Relaxed surfaces of MoW2Si3 (P4/nmm)

Miller indices refer to the conventional cell with roughly a = 3.2 Å, c = 16.6 Å. A slab's termination, or an adsorbate's site, needn't be the most stable one. Unless it was free, the lattice is the bulk crystal's, which may come from another functional.

A (001) slab (2 Mo, 6 Si and 4 W atoms), relaxed in r2SCAN with the first 4 atoms held:
12
Lattice="3.1713 0 0 0 3.1713 0 0 0 30.018" pbc="T T F"
Si 2.379 2.379 12.888
W 0.793 0.793 14.148
W 2.379 2.379 15.819
Si 0.793 0.793 17.073
Si 2.379 2.379 7.498
Mo 0.793 0.793 8.559
Mo 2.379 2.379 10.247
Si 0.793 0.793 11.497
Si 2.379 2.379 18.462
W 0.793 0.793 19.739
W 2.379 2.379 21.413
Si 0.793 0.793 22.523

A (110) slab (10 Mo, 30 Si and 20 W atoms), relaxed in r2SCAN:
60
Lattice="4.485 0 0 0 16.6606 0 0 0 23.7099" pbc="T T F"
Si 2.242 2.071 7.294
Si 0 3.515 7.281
Si 2.242 7.591 7.266
Si 0 9.07 7.266
Si 2.242 13.146 7.281
Si 0 14.589 7.294
Mo 0 0.749 7.457
W 2.242 4.824 7.485
W 0 6.299 7.484
W 2.242 10.362 7.484
W 0 11.837 7.485
Mo 2.242 15.911 7.457
Mo 2.242 0.814 9.615
Si 0 2.096 9.576
Si 2.242 3.419 9.587
W 0 4.72 9.645
W 2.242 6.374 9.645
Si 0 7.672 9.589
Si 2.242 8.988 9.589
W 0 10.286 9.645
W 2.242 11.941 9.645
Si 0 13.242 9.587
Si 2.242 14.564 9.576
Mo 0 15.847 9.615
Mo 0 0.828 11.855
Si 2.242 2.066 11.855
Si 0 3.429 11.855
W 2.242 4.689 11.855
W 0 6.396 11.855
Si 2.242 7.649 11.855
Si 0 9.011 11.855
W 2.242 10.265 11.855
W 0 11.971 11.855
Si 2.242 13.232 11.855
Si 0 14.595 11.855
Mo 2.242 15.832 11.855
Mo 2.242 0.814 14.095
Si 0 2.096 14.134
Si 2.242 3.419 14.123
W 0 4.72 14.065
W 2.242 6.374 14.065
Si 0 7.672 14.121
Si 2.242 8.988 14.121
W 0 10.286 14.065
W 2.242 11.941 14.065
Si 0 13.242 14.123
Si 2.242 14.564 14.134
Mo 0 15.847 14.095
W 2.242 4.824 16.225
W 0 6.299 16.226
W 2.242 10.362 16.226
W 0 11.837 16.225
Mo 0 0.749 16.253
Mo 2.242 15.911 16.253
Si 2.242 2.071 16.416
Si 0 3.515 16.429
Si 2.242 7.591 16.444
Si 0 9.07 16.444
Si 2.242 13.146 16.429
Si 0 14.589 16.416

A (111) slab (10 Mo, 30 Si and 20 W atoms), relaxed in r2SCAN:
60
Lattice="4.485 0 0 2.2425 16.8109 0 0 0 25.6668" pbc="T T F"
Si 4.485 9.487 6.839
W 2.242 10.336 7.62
W 4.485 11.777 7.888
Si 2.242 13.027 7.858
Si 4.485 14.462 8.022
Mo 2.242 15.668 8.403
Mo 2.242 0.334 8.598
Si 4.485 1.648 8.618
Si 2.242 3.029 8.806
W 4.485 4.272 9.19
Si 4.485 6.969 9.263
W 2.242 5.7 9.38
Si 2.242 8.388 9.428
W 4.485 9.702 9.665
W 2.242 11.416 9.997
Si 4.485 12.731 10.168
Si 2.242 14.031 10.295
Mo 4.485 15.294 10.533
Mo 4.485 0.077 10.754
Si 2.242 1.351 10.888
Si 4.485 2.648 11.108
W 2.242 3.914 11.342
W 4.485 5.548 11.539
Si 2.242 6.826 11.636
Si 4.485 8.169 11.732
W 2.242 9.403 11.911
W 4.485 11.094 12.137
Si 2.242 12.368 12.333
Si 4.485 13.716 12.542
Mo 2.242 14.942 12.717
Mo 4.485 16.585 12.95
Si 4.485 1.001 13.125
Si 2.242 2.349 13.334
W 4.485 3.622 13.53
W 2.242 5.314 13.756
Si 4.485 6.548 13.935
Si 2.242 7.891 14.031
W 4.485 9.169 14.128
W 2.242 10.803 14.325
Si 4.485 12.069 14.559
Si 2.242 13.366 14.779
Mo 4.485 14.64 14.913
Mo 2.242 16.234 15.134
Si 2.242 0.686 15.372
Si 4.485 1.986 15.499
W 2.242 3.301 15.67
W 4.485 5.015 16.001
Si 2.242 6.329 16.239
W 2.242 9.017 16.287
Si 4.485 7.748 16.404
W 4.485 10.445 16.477
Si 2.242 11.688 16.861
Si 4.485 13.069 17.049
Mo 2.242 14.383 17.069
Mo 4.485 15.859 17.264
Si 4.485 0.255 17.645
Si 2.242 1.69 17.809
W 4.485 2.94 17.779
W 2.242 4.381 18.046
Si 4.485 5.23 18.827
